Computed properties of SrPtSeO6 (P312)

SrPtSeO6 was derived from BaPtTeO6 (P312; itself a constructed crystal) by replacing Te by W, then replacing Ba by Sr, then replacing W by Se.

r2SCAN: meta-GGA DFT (our DFT code), gave the structure
HSE06: hybrid DFT (our DFT code), at the r2SCAN geometry
PBEsol: plane-wave DFT (our DFT code), relaxed for itself
MACE-MPA-0: machine-learned potential, relaxed for itself

Computing times, on virtual CPUs of a shared AMD EPYC server
Method | k-points | One run
r2SCAN (our DFT code) | 6×6×5 | 45 s on 1 CPU
PBEsol (our DFT code) | 6×6×5 | 25 s on 1 CPU
r2SCAN+D3(BJ)-ATM (our DFT code) | 6×6×5 | 24 s on 1 CPU
HSE06 (our DFT code) | 3×3×3 | 39 s on 1 CPU
PBE0 (our DFT code) | 3×3×3 | 41 s on 1 CPU
HSE06+BSE (VASP) | 7×7×6 | not given
MACE-MPA-0 | n/a | under 1 s on 1 CPU
One run is the wall time to compute the 9-atom cell from scratch, at fixed geometry with those k-points, plus any analysis of its bands, orbitals and charges, which differs between methods. The time of a method with +BSE in its name includes its semilocal bands and screening, but not the run whose gap it borrows.

Spin-orbit coupling is left out of the properties listed below, though the crystal holds Pt.

Trigonal, P312 (No. 149), with a = 5.065 Å, c = 5.387 Å
O 6l (0.6441, 0.0269, 0.308)
Se 1f (2/3, 1/3, 1/2)
Sr 1a (0, 0, 0)
Pt 1d (1/3, 2/3, 1/2)

Sr has 6 O at 2.50 Å; Pt has 6 O at 2.00 Å; Se has 6 O at 1.82 Å.

At 0 K, r2SCAN finds no imaginary vibration at the zone centre.

Property | Method and value
Band gap (eV) | r2SCAN gives 2.68, HSE06 gives 4.04, PBEsol gives 2.14
Formation energy (eV/atom) | r2SCAN gives −1.353, PBEsol gives −1.328
Volume per atom (Å³) | r2SCAN gives 13.30, PBEsol gives 13.22, MACE-MPA-0 gives 13.91
Mean static permittivity | r2SCAN gives 9.2, PBEsol gives 9.9
Bulk modulus (GPa) | PBEsol gives 113, MACE-MPA-0 gives 96
Harmonic-mean electron mass (m_e) | r2SCAN gives 1.614
Harmonic-mean hole mass (m_e) | PBEsol gives 3.14
Mean electronic permittivity | r2SCAN gives 4.30, PBEsol gives 4.79

In r2SCAN the gap is indirect; the valence edge is mainly O p and Pt d; the conduction edge is mainly O p and Pt d. Local-orbital PBEsol in the program SIESTA disagrees on the harmonic-mean electron mass, giving 1.110 m_e. BEEF-vdW in the program VASP disagrees on the harmonic-mean hole mass, giving 4.07 m_e. Excitons were added by the Bethe-Salpeter equation (HSE06+BSE, in VASP), on r2SCAN bands moved rigidly to the gap of HSE06. In tests, such excitons' binding energies lay 10 to 90% above those of published calculations. The ions are held still. In a polar crystal their screening weakens the real binding, at times severalfold if it is well under 1 eV. HSE06's gap is often 1 to 3 eV too narrow in a wide-gap crystal, and about 1 eV in a thin film, which puts the excitons too low by as much, and an index up to 15% too high. In HSE06+BSE, the lowest direct exciton's binding energy is 1.53 eV and the lowest bright exciton's energy is 3.63 eV. The binding energy counts from the smallest direct gap, and that exciton is dark or weak.